Relaxed structures from a DFT study of the reaction C4H9S* + H2 → BuSH + H* at a full inhibitor layer of butanethiol (bound by BuSH → C4H9S* + ½ H2; 6.1 per nm²) on bare Cu(111)

They can include metastable forms and reference structures, such as a clean host or a free molecule. Learned potentials proposed many of the starting structures, and made any amorphous part.

A slab (C32Cu108H73S8), relaxed in r2SCAN+rVV10 with the first 54 atoms held:
221
Lattice="13.0813 0 0 -6.5407 11.3288 0 0 0 30" pbc="T T F"
Cu 2.907 0 6
Cu 7.267 0 6
Cu 11.628 0 6
Cu 0.727 1.259 6
Cu 5.087 1.259 6
Cu 9.448 1.259 6
Cu -1.454 2.518 6
Cu 2.907 2.518 6
Cu 7.267 2.518 6
Cu 0.727 3.776 6
Cu 5.087 3.776 6
Cu 9.448 3.776 6
Cu -1.454 5.035 6
Cu 2.907 5.035 6
Cu 7.267 5.035 6
Cu -3.634 6.294 6
Cu 0.727 6.294 6
Cu 5.087 6.294 6
Cu -1.454 7.553 6
Cu 2.907 7.553 6
Cu 7.267 7.553 6
Cu -3.634 8.811 6
Cu 0.727 8.811 6
Cu 5.087 8.811 6
Cu -5.814 10.07 6
Cu -1.453 10.07 6
Cu 2.907 10.07 6
Cu 1.454 0 8.056
Cu 5.814 0 8.056
Cu 10.174 0 8.056
Cu -0.727 1.259 8.056
Cu 3.634 1.259 8.056
Cu 7.994 1.259 8.056
Cu 1.454 2.518 8.056
Cu 5.814 2.518 8.056
Cu 10.174 2.518 8.056
Cu -0.727 3.776 8.056
Cu 3.634 3.776 8.056
Cu 7.994 3.776 8.056
Cu -2.907 5.035 8.056
Cu 1.454 5.035 8.056
Cu 5.814 5.035 8.056
Cu -0.727 6.294 8.056
Cu 3.634 6.294 8.056
Cu 7.994 6.294 8.056
Cu -2.907 7.553 8.056
Cu 1.454 7.553 8.056
Cu 5.814 7.553 8.056
Cu -5.087 8.811 8.056
Cu -0.727 8.811 8.056
Cu 3.634 8.811 8.056
Cu -2.907 10.07 8.056
Cu 1.454 10.07 8.056
Cu 5.814 10.07 8.056
Cu 2.155 1.24 10.057
Cu 6.537 1.249 10.095
Cu 10.897 1.247 10.104
Cu -0.012 2.529 10.12
Cu 4.348 2.519 10.106
Cu 8.703 2.526 10.108
Cu 6.537 3.746 10.108
Cu 10.899 3.745 10.108
Cu 2.169 3.769 10.084
Cu 4.349 5.023 10.136
Cu 8.709 5.027 10.133
Cu -2.177 6.282 10.093
Cu 2.189 6.292 10.089
Cu 6.542 6.287 10.092
Cu -0.002 7.541 10.08
Cu 4.361 7.54 10.094
Cu 8.724 7.535 10.102
Cu -2.193 8.798 10.136
Cu 2.165 8.797 10.134
Cu 6.523 8.793 10.134
Cu -4.374 10.053 10.074
Cu -0.004 10.078 10.109
Cu 4.359 10.077 10.104
Cu -2.179 11.303 10.096
Cu 2.166 11.298 10.108
Cu 6.537 11.313 10.123
Cu -0.001 5.008 10.152
Cu 0.742 1.235 12.142
Cu 5.052 1.242 12.098
Cu 9.442 1.247 12.076
Cu 2.92 2.457 12.119
Cu -1.439 4.998 12.147
Cu 2.901 5.012 12.149
Cu 7.258 5 12.139
Cu -3.63 6.332 12.14
Cu 5.09 6.346 12.128
Cu 0.733 6.351 12.098
Cu -1.451 7.483 12.13
Cu 2.909 7.491 12.144
Cu 7.275 7.485 12.146
Cu 0.714 8.83 12.142
Cu 5.088 8.823 12.146
Cu -3.632 11.324 12.08
Cu -1.446 2.513 12.198
Cu 7.272 2.5 12.199
Cu 5.049 3.681 12.175
Cu 9.436 3.694 12.162
Cu -3.639 8.827 12.154
Cu -5.802 10.115 12.153
Cu -1.482 10.14 12.178
Cu 2.901 10.133 12.161
Cu 0.731 11.325 12.197
Cu 5.109 11.312 12.19
Cu 0.756 3.702 12.281
H 1.571 2.325 13.079
S 5.712 5.038 13.879
S 10.107 5.023 13.89
S 1.354 5.178 13.936
S -0.844 8.777 13.89
S 3.545 8.79 13.896
S 7.9 8.793 13.912
S 6.973 1.245 14.071
S 11.747 1.229 14.083
H 9.008 0.341 15.038
H 0.742 0.353 14.996
H 0.693 2.124 15.069
H 9.014 2.105 15.062
C 0.111 1.214 15.238
H 3.022 3.998 15.214
H 7.465 4.047 15.185
H 7.528 5.818 15.244
H -3.369 7.935 15.246
H 0.957 7.927 15.229
H 5.339 7.884 15.218
H 0.928 9.701 15.218
C 8.397 1.222 15.251
H -1.249 4.077 15.258
C 6.867 4.951 15.321
H 3.248 5.751 15.299
H -1.18 5.85 15.259
C 0.313 8.805 15.33
C 4.69 8.754 15.346
H -3.431 9.701 15.298
H 5.303 9.657 15.277
C -1.845 4.988 15.354
C 2.506 4.951 15.361
C -4.035 8.793 15.366
H 5.437 4.048 16.639
H 9.745 4.159 16.649
C 6.085 4.931 16.62
C -2.65 5.013 16.637
H 3.249 7.811 16.629
C 3.891 8.7 16.634
C -0.467 8.805 16.631
C -0.413 1.152 16.662
C 7.866 1.204 16.674
H 0.973 4.191 16.655
C 1.72 4.993 16.657
H 5.42 5.801 16.657
H -3.281 5.91 16.657
H 1.154 5.931 16.705
H 7.641 7.813 16.658
H -1.138 7.939 16.653
C -4.837 8.729 16.651
H 3.215 9.561 16.673
H 7.529 9.56 16.675
H -1.11 9.693 16.668
H 7.228 0.323 16.814
H 12.057 0.25 16.787
H -1.094 1.996 16.828
H 7.214 2.072 16.831
H 1.357 0.319 17.569
H 9.631 0.337 17.554
H 1.307 2.069 17.582
H 9.618 2.083 17.567
C 0.688 1.174 17.717
C 8.98 1.204 17.717
H 3.173 3.932 17.842
H -1.129 4.09 17.847
H 7.669 4.072 17.798
C 6.994 4.933 17.845
H 7.64 5.818 17.815
H 5.446 7.818 17.835
H 1.084 7.889 17.81
H 1.124 9.635 17.821
C 2.607 4.869 17.891
C -1.766 4.981 17.88
H 3.354 5.671 17.88
H -1.081 5.837 17.861
H -3.236 7.951 17.86
C 4.778 8.685 17.875
C -3.956 8.776 17.895
C 0.443 8.777 17.855
H 5.431 9.565 17.863
H -3.359 9.695 17.88
C 0.113 1.149 19.128
C 8.445 1.191 19.143
H 5.588 4.015 19.218
H 1.088 4.107 19.24
H 9.856 4.115 19.233
C 1.81 4.925 19.188
C 6.218 4.907 19.155
C -2.569 4.987 19.174
H 5.563 5.778 19.243
H -3.2 5.878 19.243
H 3.328 7.782 19.217
H 7.729 7.786 19.232
H -0.995 7.919 19.238
C -4.76 8.705 19.186
C 3.976 8.662 19.169
C -0.333 8.787 19.165
H 3.335 9.545 19.248
H -0.955 9.682 19.244
H 7.831 0.304 19.323
H 12.584 0.254 19.285
H -0.534 2.015 19.3
H 7.818 2.066 19.334
H 1.249 5.862 19.264
H -5.455 9.545 19.262
H 0.896 1.159 19.888
H 9.254 1.192 19.877
H 6.89 4.905 20.016
H -1.915 4.973 20.049
H 4.63 8.644 20.044
H 0.338 8.768 20.026
H 2.461 4.853 20.062
H -4.11 8.728 20.063

A slab (C32Cu108H73S8), relaxed in r2SCAN+rVV10 with the first 54 atoms held:
221
Lattice="13.0813 0 0 -6.5407 11.3288 0 0 0 30" pbc="T T F"
Cu 2.907 0 6
Cu 7.267 0 6
Cu 11.628 0 6
Cu 0.727 1.259 6
Cu 5.087 1.259 6
Cu 9.448 1.259 6
Cu -1.454 2.518 6
Cu 2.907 2.518 6
Cu 7.267 2.518 6
Cu 0.727 3.776 6
Cu 5.087 3.776 6
Cu 9.448 3.776 6
Cu -1.454 5.035 6
Cu 2.907 5.035 6
Cu 7.267 5.035 6
Cu -3.634 6.294 6
Cu 0.727 6.294 6
Cu 5.087 6.294 6
Cu -1.454 7.552 6
Cu 2.907 7.552 6
Cu 7.267 7.552 6
Cu -3.634 8.811 6
Cu 0.727 8.811 6
Cu 5.087 8.811 6
Cu -5.814 10.07 6
Cu -1.454 10.07 6
Cu 2.907 10.07 6
Cu 1.454 0 8.056
Cu 5.814 0 8.056
Cu 10.174 0 8.056
Cu -0.727 1.259 8.056
Cu 3.634 1.259 8.056
Cu 7.994 1.259 8.056
Cu 1.454 2.518 8.056
Cu 5.814 2.518 8.056
Cu 10.174 2.518 8.056
Cu -0.727 3.776 8.056
Cu 3.634 3.776 8.056
Cu 7.994 3.776 8.056
Cu -2.907 5.035 8.056
Cu 1.454 5.035 8.056
Cu 5.814 5.035 8.056
Cu -0.727 6.294 8.056
Cu 3.634 6.294 8.056
Cu 7.994 6.294 8.056
Cu -2.907 7.552 8.056
Cu 1.454 7.552 8.056
Cu 5.814 7.552 8.056
Cu -5.087 8.811 8.056
Cu -0.727 8.811 8.056
Cu 3.634 8.811 8.056
Cu -2.907 10.07 8.056
Cu 1.454 10.07 8.056
Cu 5.814 10.07 8.056
Cu 2.146 1.249 10.083
Cu 6.519 1.249 10.126
Cu 10.898 1.25 10.109
Cu -0.011 2.527 10.094
Cu 4.363 2.523 10.088
Cu 8.703 2.525 10.102
Cu 6.543 3.748 10.113
Cu 2.183 3.752 10.095
Cu 10.901 3.751 10.104
Cu -0.011 5.03 10.134
Cu 4.352 5.028 10.136
Cu 8.711 5.03 10.135
Cu -2.18 6.29 10.093
Cu 2.183 6.287 10.1
Cu 6.544 6.29 10.096
Cu 0.005 7.538 10.096
Cu 4.363 7.538 10.095
Cu 8.725 7.538 10.101
Cu -2.19 8.801 10.134
Cu 2.169 8.798 10.134
Cu 6.528 8.798 10.134
Cu -4.359 10.075 10.093
Cu 0.001 10.078 10.111
Cu 4.358 10.075 10.104
Cu -2.177 11.303 10.089
Cu 2.165 11.302 10.104
Cu 6.532 11.3 10.096
Cu 2.905 0.029 12.139
Cu 0.708 1.253 12.107
Cu 5.044 1.252 12.146
Cu 9.455 1.251 12.076
Cu 2.905 2.476 12.141
Cu 0.745 3.708 12.142
Cu -1.445 5.012 12.146
Cu 7.274 5.008 12.148
Cu -3.622 6.348 12.144
Cu 0.739 6.337 12.149
Cu 5.097 6.345 12.136
Cu -1.443 7.489 12.134
Cu 2.919 7.484 12.141
Cu 7.28 7.496 12.149
Cu 0.736 8.826 12.147
Cu 5.095 8.823 12.148
Cu -5.794 10.125 12.144
Cu 7.276 0 12.202
Cu -1.438 2.53 12.186
Cu 7.277 2.505 12.204
Cu 5.074 3.701 12.162
Cu 9.448 3.698 12.154
Cu 2.912 4.99 12.152
Cu -3.628 8.845 12.151
Cu -1.463 10.131 12.163
Cu 2.908 10.134 12.157
Cu 5.102 11.304 12.183
H 3.621 1.25 13.138
S 1.377 5.018 13.914
S 5.73 5.041 13.89
S 10.092 5.024 13.894
S -0.807 8.787 13.891
S 3.549 8.802 13.897
S 7.924 8.812 13.913
S 12.119 1.25 14.034
S 7.18 1.251 14.097
H 1.175 0.365 14.768
H 1.169 2.142 14.776
H 9.305 0.363 14.863
H 9.306 2.132 14.868
C 0.594 1.25 15.042
C 8.716 1.247 15.125
H 7.463 4.051 15.22
H -1.162 5.832 15.235
H 3.197 5.859 15.244
H -3.337 7.962 15.24
H 1.011 7.99 15.246
H 5.382 7.989 15.23
H 0.929 9.762 15.226
H -1.269 4.061 15.263
H 3.126 4.093 15.294
C -1.846 4.987 15.347
C 6.877 4.966 15.338
H 7.551 5.822 15.25
C 0.341 8.848 15.339
C 4.697 8.833 15.347
H -3.409 9.727 15.301
H 5.273 9.759 15.265
C 2.527 5.005 15.366
C -4.008 8.815 15.367
C 0.238 1.242 16.517
C 8.344 1.243 16.597
C 6.089 4.981 16.633
C -2.641 5.054 16.636
H -3.238 5.974 16.649
H 3.308 7.841 16.648
H 7.669 7.826 16.65
C -0.447 8.828 16.635
C 3.904 8.761 16.637
H 12.699 0.365 16.737
H -0.385 2.116 16.746
H 5.424 4.11 16.663
H 1.028 4.234 16.698
H 9.721 4.227 16.664
C 1.732 5.074 16.656
H 5.44 5.865 16.653
H 1.118 5.982 16.653
H -1.094 7.943 16.653
C -4.803 8.738 16.656
H -5.512 9.573 16.7
H 3.184 9.587 16.667
H -1.113 9.698 16.667
H 7.719 0.368 16.812
H 7.718 2.117 16.816
H 2.088 0.366 17.181
H 2.087 2.116 17.189
H 10.188 0.37 17.285
H 10.188 2.115 17.289
C 1.469 1.24 17.415
C 9.564 1.242 17.512
H -1.027 5.827 17.832
H 7.674 5.84 17.808
H 3.348 5.879 17.828
H -3.182 7.94 17.825
H 1.14 7.968 17.808
H 5.519 7.987 17.831
H -1.154 4.083 17.851
H 3.216 4.139 17.904
H 7.628 4.095 17.85
C -1.749 5.004 17.873
C 6.991 4.985 17.864
C 2.623 5.06 17.894
C -3.913 8.753 17.894
C 0.456 8.822 17.865
C 4.796 8.81 17.873
H -3.327 9.679 17.908
H 1.093 9.713 17.852
H 5.391 9.731 17.853
C 1.09 1.233 18.89
C 9.179 1.238 18.985
H 0.488 0.353 19.132
H 0.49 2.112 19.141
H 8.578 0.358 19.231
H 8.579 2.118 19.236
C 6.208 5.034 19.169
C -2.539 5.07 19.172
C 1.831 5.179 19.189
H 5.583 5.931 19.221
H -3.133 5.987 19.227
H 1.259 6.11 19.219
H 7.813 7.688 19.216
H 3.414 7.822 19.226
H -0.95 7.874 19.221
C -4.704 8.624 19.189
C 4.006 8.74 19.173
C -0.326 8.771 19.17
H 5.547 4.169 19.262
H 9.852 4.227 19.253
H 1.12 4.356 19.29
H -5.423 9.44 19.292
H -0.988 9.636 19.264
H 3.315 9.582 19.255
H 1.967 1.228 19.54
H 10.057 1.236 19.634
H -1.88 5.048 20.043
H 6.874 5.042 20.034
H 0.34 8.763 20.035
H 4.666 8.762 20.043
H 2.488 5.162 20.062
H -4.048 8.645 20.062
